Relaxed structures: amorphous As13Ge5Te56Se26

A learned potential made each cell by melting and quenching, and DFT then relaxed it at 0 K.

A cell of the glass, with its volume free (As12Ge5Se25Te54), relaxed in r2SCAN+rVV10:
96
Lattice="14.776 0 0 0 14.776 0 0 0 14.776" pbc="T T T"
Se 0.003 4.316 0.101
Te 1.327 10.981 0.178
Ge 2.235 4.846 0.552
Se 10.435 5.826 0.627
Te 9.996 13.575 0.618
Se 6.366 6.028 0.795
Te 5.915 9.713 0.925
Te 12.144 11.699 1.3
Te 0.335 0.228 1.494
Te 11.44 1.051 1.554
Te 5.76 12.354 1.716
Ge 8.471 5.786 1.925
Te 3.012 14.753 1.915
Te 6.77 0.858 1.963
Te 14.566 10.015 2.282
Se 10.551 10.08 2.491
Se 2.755 4.629 2.844
As 6.256 3.257 3.016
Se 8.561 3.852 3.308
Te 6.113 8.244 3.28
Se 8.576 7.64 3.474
Te 8.01 12.236 3.499
Te 3.056 12.379 3.627
Te 2.787 8.572 3.943
Te 12.249 3.466 4.043
Te 0.368 12.174 4.199
Te 1.421 1.869 4.268
Se 7.421 14.602 4.276
Te 1.311 6.189 4.387
Se 10.54 10.883 4.725
Se 11.069 14.429 4.813
Te 12.024 7.03 5.122
Se 5.788 2.56 5.306
As 3.941 4.128 5.491
Te 13.014 9.556 5.605
Te 14.504 3.627 5.658
Te 10.669 1.99 5.782
Se 5.412 6.029 5.83
Te 1.183 14.513 6.115
Te 5.627 9.889 6.183
As 3.872 7.911 6.251
As 12.498 13.198 6.332
Te 0.701 8.544 6.813
Te 5.299 13.606 6.807
Se 9.579 4.932 6.884
Te 8.483 13.051 7.117
As 11.209 6.586 7.598
Te 13.65 0.391 7.7
Te 9.601 8.651 7.679
Te 2.84 3.22 7.801
Se 10.937 12.353 8.068
Te 8.413 0.696 8.519
Te 3.264 12.523 8.545
Te 5.507 0.961 8.602
Ge 4.87 10.441 8.639
As 2.491 5.655 8.663
Te 13.78 11.264 8.75
Se 6.626 6.897 8.807
As 9.071 4.064 9.103
Te 14.728 5.3 9.209
Te 14.205 8.194 9.303
Te 11.178 0.27 9.572
Se 3.413 8.934 9.755
Se 6.973 10.91 9.764
As 8.49 7.902 9.95
Te 11.346 3.075 10.095
Te 1.266 0.127 10.273
Ge 4.989 7.311 10.46
Se 9.684 5.872 10.589
Te 0.73 12.042 10.679
Se 3.625 5.387 10.82
Se 6.252 2.988 10.906
As 5.089 13.453 11.146
Se 10.11 11.788 11.711
As 7.948 1.573 11.807
Te 14.137 1.479 11.939
Ge 6.353 10.309 11.979
Te 3.368 0.307 12.188
As 11.082 8.453 12.205
Te 0.289 4.193 12.257
Te 1.22 7.353 12.446
Se 12.423 6.458 12.46
Se 6.089 7.982 12.457
Se 4.414 11.549 12.562
Te 10.725 14.243 12.629
Se 13.001 9.804 12.776
Te 6.487 14.617 13.211
Te 5.953 4.428 13.382
Te 8.471 10.948 13.481
Te 8.656 3.193 13.813
Te 11.452 2.348 13.868
As 13.844 7.826 13.89
Te 14.725 13.201 14.121
Te 9.576 8.206 14.409
Te 3.887 2.938 14.578
Te 2.92 7.232 14.591

A cell of the glass, with its volume free (As14Ge5Se27Te58), relaxed in r2SCAN+rVV10:
104
Lattice="15.2436 0 0 0 15.2436 0 0 0 15.2436" pbc="T T T"
Te 2.036 1.442 0.079
Se 6.253 6.504 0.46
As 3.851 8.844 0.682
Te 13.84 11.258 0.857
Te 11.518 0.193 1.214
Te 14.375 3.424 1.181
As 11.394 6.268 1.277
Te 1.08 12.578 1.49
Se 11.865 3.953 1.649
Te 2.099 7.088 1.569
Te 9.882 10.934 1.853
Te 6.735 10.527 2.004
Te 7.984 3.195 2.23
Ge 6.01 4.92 2.199
Se 13.386 7.264 2.192
Se 3.883 3.835 2.266
Se 4.15 10.221 2.62
Te 14.84 14.527 2.833
As 3.895 13.918 2.99
Se 10.022 8.817 3.278
Te 6.485 14.48 3.361
Se 2.851 0.789 3.515
Se 13.243 11.046 3.485
Te 10.743 0.964 3.693
Ge 12.396 8.836 3.675
Te 15.002 2.622 3.777
As 4.718 2.255 3.95
Se 6.315 5.945 4.334
Te 1.181 9.791 4.499
Se 9.522 14.006 4.477
Ge 8.062 4.324 4.558
Se 0.088 6.457 4.615
Te 7.41 10.7 4.662
Te 3.298 8.029 4.81
As 13.898 4.583 5.053
Se 3.832 12.611 5.075
Te 10.222 5.618 5.156
Te 14.893 13.544 5.417
As 6.21 12.93 5.451
Se 12.72 8.16 5.947
Se 3.75 3.114 6.036
Se 7.649 2.574 6.142
As 1.863 6.296 6.242
Se 0.825 0.211 6.612
As 10.563 9.034 6.626
As 9.31 14.643 6.811
Se 11.336 11.265 6.906
Se 14.697 3.535 7.046
Te 1.201 10.498 7.173
Ge 5.757 3.464 7.29
Te 11.845 15.208 7.463
Te 11.988 3.882 7.632
Te 9.476 5.539 7.835
Te 4.969 10.027 7.842
Te 5.877 15.148 7.768
Te 9.053 12.238 7.903
Te 2.64 14.099 7.948
Se 6.296 5.576 8.213
Te 0.963 7.913 8.182
Te 3.932 6.699 8.664
Te 7.324 9.089 8.991
Te 10.904 8.059 9.11
Se 5.626 2.01 9.216
Te 2.599 4.345 9.37
Te 13.547 6.245 9.503
Se 6.955 13.695 9.503
Te 12.692 10.2 9.768
Te 11.783 13.752 9.786
Se 11.912 2.677 9.895
Te 4.505 11.921 9.935
As 14.91 0.49 10.032
Te 2.321 0.663 10.056
Te 14.513 13.144 10.349
Te 2.259 10.336 10.743
Ge 11.999 4.744 11.096
Te 0.57 5.014 11.09
Te 6.808 7.825 11.418
Te 14.036 8.384 11.401
Se 9.747 5.301 11.463
Te 8.407 11.485 11.707
Te 10.621 0.164 12.392
Te 14.322 1.47 12.374
Te 1.584 12.559 12.404
Te 4.056 13.959 12.394
Se 6.322 4.186 12.72
Te 3.825 7.219 12.733
As 5.395 1.95 12.896
Te 2.797 2.706 13.012
Te 10.041 7.426 13.03
Te 6.401 10.182 13.13
Se 14.447 10.687 13.215
Te 10.322 12.721 13.34
Te 13.201 4.604 13.407
Te 1.424 6.488 14.09
As 4.764 5.247 14.232
As 12.326 6.924 14.265
Te 0.071 14.931 14.262
Te 7.398 14.706 14.624
Te 9.73 1.523 14.686
Te 5.236 12.742 14.657
Te 11.076 9.942 14.802
Se 2.293 10.365 14.812
As 0.206 9.194 14.869
Se 5.75 1.339 15.208

A cell of the glass, with its volume free (As12Ge5Se25Te54), relaxed in r2SCAN+rVV10:
96
Lattice="14.8116 0 0 0 14.8116 0 0 0 14.8116" pbc="T T T"
Se 2.291 9.008 0.193
As 9.35 10.524 0.216
Ge 1.012 10.988 0.545
Te 7.879 6.78 0.685
Te 5.181 14.566 0.933
Te 3.49 2.888 1.058
As 13.828 6.833 1.142
Se 6.246 8.73 1.075
Te 6.048 11.889 1.096
Se 11.449 7.261 1.33
Te 10.49 3.995 1.679
As 2.949 13.499 1.946
As 14.349 3.613 2.144
Te 12.234 1.923 2.247
Se 8.945 14.599 2.194
Te 8.151 2.383 2.314
Se 12.771 12.737 2.359
As 12.256 10.336 2.518
Se 9.853 10.468 2.539
Te 2.562 5.114 2.65
Te 6.637 5.14 2.576
Te 1.452 0.766 2.745
Se 0.783 11.326 2.919
Se 13.523 5.631 3.284
Te 2.78 9.903 3.676
Te 5.728 1.163 3.803
Te 1.02 7.798 4.064
Te 6.594 12.189 4.25
As 7.911 14.459 4.345
Te 6.831 7.001 4.773
Te 10.681 5.795 4.877
Te 12.503 10.015 5.115
Te 2.776 3.981 5.169
Te 13.028 14.295 5.274
Te 0.984 14.466 5.251
Te 6.63 3.015 5.737
Te 14.641 3.847 5.854
Te 10.768 11.976 5.974
Te 11.588 3.368 6.115
Te 3.931 6.737 6.143
Te 8.27 10.701 6.062
Te 5.48 9.159 6.668
Te 8.703 5.982 6.863
Te 1.279 7.545 6.887
Se 4.105 0.014 6.964
Se 3.33 11.476 7.559
Te 0.588 1.862 7.724
Ge 5.419 1.877 7.719
Te 12.448 0.7 7.798
Se 9.914 14.614 7.765
As 8.899 1.964 8.083
Te 0.946 12.208 8.138
Te 12.183 8.604 8.353
Te 9.142 8.704 8.517
As 4.86 13.133 8.479
Te 11.136 5.109 8.634
Se 3.92 3.409 8.724
Te 5.428 5.544 8.853
Se 7.005 1.062 9.307
Te 6.237 8.774 9.369
Te 1.9 6.207 9.76
As 0.352 10.283 9.861
Te 9.787 11.241 9.894
Te 10.383 2.776 10.14
Te 14.303 2.679 10.322
Te 1.519 14.613 10.318
Se 13.35 11.719 10.506
Se 3.925 13.761 10.607
As 11.867 9.804 10.696
Te 10.021 6.677 10.888
Te 14.353 5.795 11.102
Te 6.965 4.892 11.309
Se 2.076 10.765 11.504
Te 10.143 14.753 11.492
Te 1.811 2.284 11.735
Te 7.397 11.394 11.767
As 3.397 7.049 11.86
Se 7.443 8.699 12.149
Te 5.441 2.822 12.338
Se 14.254 8.11 12.318
Se 11.277 5.199 12.648
Te 7.713 14.281 12.638
Ge 1.75 8.702 12.664
Te 4.925 11.398 13.311
Se 2.662 5.453 13.511
Ge 5.332 8.657 13.552
Te 11.496 1.135 13.7
Se 13.618 14.498 13.711
Te 9.451 3.844 13.867
Te 10.643 8.421 14.022
Se 10.5 12.371 13.982
As 4.786 4.545 14.249
Se 13.817 10.625 14.181
Se 1.994 13.028 14.601
Se 13.997 4.688 14.81
Ge 12.701 12.616 14.799

A cell of the glass, with its volume free (As14Ge5Se27Te58), relaxed in r2SCAN+rVV10:
104
Lattice="15.1067 0 0 0 15.1067 0 0 0 15.1067" pbc="T T T"
Te 15.081 9.098 0.006
Te 9.978 3.225 0.11
Te 4.983 9.87 0.519
Te 7.57 8.98 0.909
Te 13.829 11.35 0.877
Te 6.017 5.021 0.989
As 9.904 14.138 0.995
Se 5.211 0.099 1.082
Te 1.473 5.486 1.255
Te 12.742 1.216 1.467
Se 8.398 12.316 1.451
As 11.767 10.092 1.983
Se 7.657 2.618 2.106
Te 3.653 13.217 2.1
Te 12.84 6.447 2.218
Se 4.236 3.834 2.429
Te 1.762 7.915 2.592
Ge 5.469 1.768 2.705
Te 7.291 6.86 2.66
Se 1.755 1.991 2.894
As 0.206 3.925 3.034
Te 8.841 0.442 3.071
Se 2.156 11.056 3.106
Se 14.517 13.986 3.191
As 13.44 8.761 3.33
Se 11.652 12.003 3.437
As 10.733 5.63 3.594
Te 11.114 1.984 3.687
Te 9.13 12.126 4.035
As 4.862 9.818 4.224
Ge 0.592 0.539 4.404
Se 10.005 7.794 4.402
Ge 0.847 12.47 4.42
Te 6.026 13.277 4.383
Te 3.656 7.5 4.681
Se 5.316 0.938 4.953
Se 1.099 5.107 4.958
Te 7.365 4.609 5.124
Se 6.989 9.297 5.281
Se 12.153 4.85 5.392
Te 12.075 8.743 5.544
Se 14.144 1.802 5.719
Se 1.926 14.179 5.718
Se 14.806 10.881 5.752
Te 4.447 3.459 5.912
Te 8.902 2.465 5.999
As 3.803 10.413 6.377
Ge 0.615 3.397 6.542
Te 12.038 13.72 6.563
Te 5.05 12.75 6.913
As 10.46 4.399 7.069
Te 9.769 12.25 7.218
Se 2.511 2.237 7.303
As 5.651 8.991 7.35
As 14.172 12.417 7.498
Se 0.536 8.062 7.653
Te 7.021 5.562 7.836
Te 9.265 8.009 7.764
Se 5.67 3.318 8.138
Se 11.719 2.735 8.279
Se 14.585 4.468 8.351
Te 9.153 14.958 8.494
Se 13.044 10.782 8.848
Te 6.81 10.898 8.781
As 1.176 6.131 8.988
Te 11.623 6.994 8.967
Ge 0.034 9.72 9.307
Se 1.802 11.336 9.343
Te 0.154 0.045 9.663
Te 12.484 14.881 9.723
Te 3.81 8.261 9.919
Te 9.809 2.451 9.998
Te 5.314 0.472 10.158
Te 8.006 8.624 10.155
Te 5.526 6.156 10.598
As 14.427 6.59 10.651
Te 7.718 13.907 10.714
Te 3.437 4.213 10.985
Te 10.284 5.688 11.073
Te 0.876 12.927 11.187
Te 10.36 12.382 11.337
Te 0.158 2.959 11.523
Se 15.082 8.739 11.487
Te 7.029 2.864 11.674
As 5.213 9.507 11.825
Se 4.302 11.652 12.089
Te 12.072 1.046 12.241
Te 4.215 0.229 12.639
Se 15.046 5.354 12.618
Te 11.465 9.441 12.732
Te 8.824 10.76 13.028
Se 3.749 4.025 13.472
Te 8.379 4.672 13.487
Te 11.286 6.851 13.495
Te 6.832 13.043 13.602
Te 14.111 14.684 13.609
As 5.494 2.284 13.747
Te 12.092 12.548 13.741
Te 4.164 8.023 13.769
Te 2.226 10.942 13.814
Te 0.73 2.065 14.025
Te 8.664 15.1 13.992
Te 12.843 3.411 14.884
Te 1.812 13.385 15.022

A cell of the glass, with its volume free (As12Ge5Se25Te54), relaxed in r2SCAN+rVV10:
96
Lattice="14.8522 0 0 0 14.8522 0 0 0 14.8522" pbc="T T T"
As 4.157 9.564 0.144
Te 0.96 1.382 0.328
Se 9.093 0.351 0.357
Se 0.007 9.576 0.518
Se 2.067 12.83 0.458
Te 6.533 0.88 0.614
Te 14.378 4.376 0.747
Te 12.635 0.137 1.028
Te 12.715 6.628 1.001
Te 8.705 9.131 0.968
Ge 2.09 10.548 1.142
Te 1.745 6.068 1.341
Te 7.878 4.09 1.776
Se 4.393 7.788 1.808
Te 3.538 4.127 2.059
Te 10.541 12.242 2.297
Ge 1.403 0.649 2.816
Se 11.14 5.808 2.771
Te 6.35 11.568 2.837
Se 3.65 14.764 3.098
As 8.763 10.505 3.2
Te 12.392 2.082 3.364
Se 2.039 10.443 3.507
Te 9.757 1.297 3.639
Se 0.09 13.651 3.711
As 3.95 8.909 3.879
Se 0.99 2.665 4.021
Te 6.376 4.961 4.079
Te 14.249 8.131 4.165
Te 12.562 10.777 4.55
As 4.153 1.556 4.753
Te 12.295 6.504 5.028
Te 3.113 6.697 5.032
Te 6.43 0.358 5.354
Te 8.742 5.076 5.431
Te 6.645 8.805 5.433
Te 5.996 12.453 5.426
Te 10.639 12.698 5.501
As 13.903 14.606 5.65
Ge 0.752 1.5 6.067
Te 9.181 2.424 6.158
Te 9.227 8.477 6.426
Te 12.333 3.065 6.59
Se 2.955 0.824 6.75
As 2.267 12.487 6.839
Te 1.619 9.879 6.97
Te 13.471 9.847 7.096
Te 5.188 7.082 7.171
Te 9.377 11.042 7.461
Se 14.735 2.939 7.697
Te 0.136 13.562 7.919
Te 0.238 6.597 8.01
Te 4.024 9.929 8.672
Te 12.477 6.734 8.841
Te 6.392 13.403 8.935
Te 7.841 3.52 8.982
Se 3.365 12.449 9.028
Te 11.495 4.162 9.112
Te 12.847 11.61 9.172
Te 9.094 13.921 9.212
Te 7.32 7.452 9.355
Te 5.722 1.91 9.488
As 3.536 4.758 9.532
Te 6.822 10.484 9.585
Se 2.405 2.725 10.071
Te 12.333 0.426 10.247
Se 11.136 9.85 10.23
Te 1.715 6.484 10.349
As 5.212 7.58 11.008
Se 4.735 5.268 11.613
Se 9.264 13.049 11.609
Te 0.472 3.363 11.715
Te 14.618 0.693 11.774
Se 0.711 11.409 11.874
Te 8.871 2.915 11.981
Se 14.19 7.779 12.116
Se 3.12 14.611 12.133
As 5.45 13.78 12.237
Te 11.241 4.818 12.262
Te 6.149 1.778 12.351
Se 4.552 11.366 12.419
Te 12.085 9.359 12.532
As 10.841 14.771 12.466
As 7.727 5.834 12.919
Ge 2.531 12.458 12.979
Te 6.685 8.277 13.086
Ge 0.763 9.365 13.136
Se 2.938 8.349 13.289
Se 12.306 13.274 13.627
Se 9.832 6.227 13.972
Te 12.085 2.401 14.165
Te 10.155 11.195 14.488
As 9.486 2.607 14.596
Se 5.814 13.442 14.595
Te 3.5 2.532 14.666
Se 6.345 4.897 14.739

A cell of the glass, with its volume free (As14Ge5Se27Te58), relaxed in r2SCAN+rVV10:
104
Lattice="15.1531 0 0 0 15.1531 0 0 0 15.1531" pbc="T T T"
As 8.062 7.261 0.252
Te 6.952 13.975 0.314
Te 12.908 10.157 0.387
Te 5.494 4.607 0.943
Te 8.529 9.794 0.929
Se 5.115 10.205 0.876
Te 10.348 6.155 0.974
Ge 2.736 10.023 1.241
As 1.649 2.727 1.544
Te 7.617 2.896 1.52
Te 13.816 14.909 1.628
Se 10.855 2.366 2.18
Te 13.821 4.682 2.33
Te 6.708 6.739 2.439
Se 2.822 7.941 2.415
Te 3.961 2.18 2.671
Se 14.017 7.216 2.669
Te 11.282 10.208 2.659
Te 1.998 12.048 2.679
Te 5.8 13.974 2.871
Te 11.604 0.209 3.266
Te 0.061 1.511 3.376
As 11.49 4.282 3.604
Se 8.463 8.854 3.606
Te 13.881 11.106 3.578
Te 8.174 12.883 3.827
As 0.882 7.504 3.96
Te 2.584 0.131 4.185
Te 7.205 2.947 4.221
Se 1.382 5.159 4.212
As 6.415 9.614 4.61
Te 2.8 10.486 4.936
Te 8.677 5.123 5.15
Te 3.775 5.412 5.139
Se 11.187 12.387 5.448
Te 8.696 0.05 5.632
Se 12.173 3.204 5.64
Se 4.516 13.927 5.723
Te 14.279 9.965 6.071
Se 0.718 13.688 6.088
Se 6.34 7.857 6.18
Se 10.99 8.347 6.178
Te 7.446 11.521 6.228
Se 2.413 2.053 6.357
As 2.829 12.488 6.676
Ge 11.847 10.545 6.88
As 10.395 4.175 6.966
As 9.882 13.355 7.24
Ge 1.338 0.318 7.618
Se 6.703 3.604 7.596
Te 3.072 6.26 7.634
Te 4.048 8.903 7.604
Te 11.659 0.113 7.871
Te 9.26 7.748 7.871
Te 8.967 2.105 7.98
As 4.808 0.71 8.298
Te 14.555 6.334 8.46
Te 14.543 1.808 8.574
Te 1.825 3.357 8.753
Se 11.169 11.133 9.005
Te 5.122 11.71 8.975
Se 13.278 8.559 9.088
Te 7.566 10.187 9.076
Te 4.85 3.182 9.336
Te 1.698 9.625 9.294
Se 2.893 14.748 9.318
Te 14.709 12.914 9.363
Se 6.742 15.075 9.539
Se 6.321 8.025 9.883
Te 11.183 7.47 10.084
As 12.336 13.946 10.06
Te 13.128 4.765 10.27
Te 9.075 4.809 10.499
Te 1.35 7.22 10.96
Te 3.743 10.809 11.171
Te 13.167 1.03 11.297
Te 8.151 7.283 11.615
Te 14.435 11.338 11.58
Te 9.409 14.23 11.569
Te 0.432 4.268 11.731
As 6.755 15.13 11.993
Te 5.15 5.709 12.178
Se 4.091 0.872 12.359
Te 6.299 11.705 12.384
Se 9.109 3.459 12.653
Te 6.69 2.519 12.771
Te 8.891 10.274 13.16
Te 11.102 0.407 13.287
Te 11.607 9.167 13.272
Te 3.121 3.962 13.361
Ge 2.473 7.828 13.372
Se 12.175 3.706 13.557
Se 4.884 7.819 13.58
As 11.391 6.13 13.679
Te 14.674 13.099 13.668
Se 13.681 6.763 14.053
As 14.36 4.441 14.185
Se 1.571 9.85 14.296
Se 3.068 13.155 14.476
Te 12.086 13.026 14.613
As 3.807 0.336 14.666
Ge 5.251 12.186 14.689
Se 1.49 1.157 14.828
Te 2.119 5.861 15.131
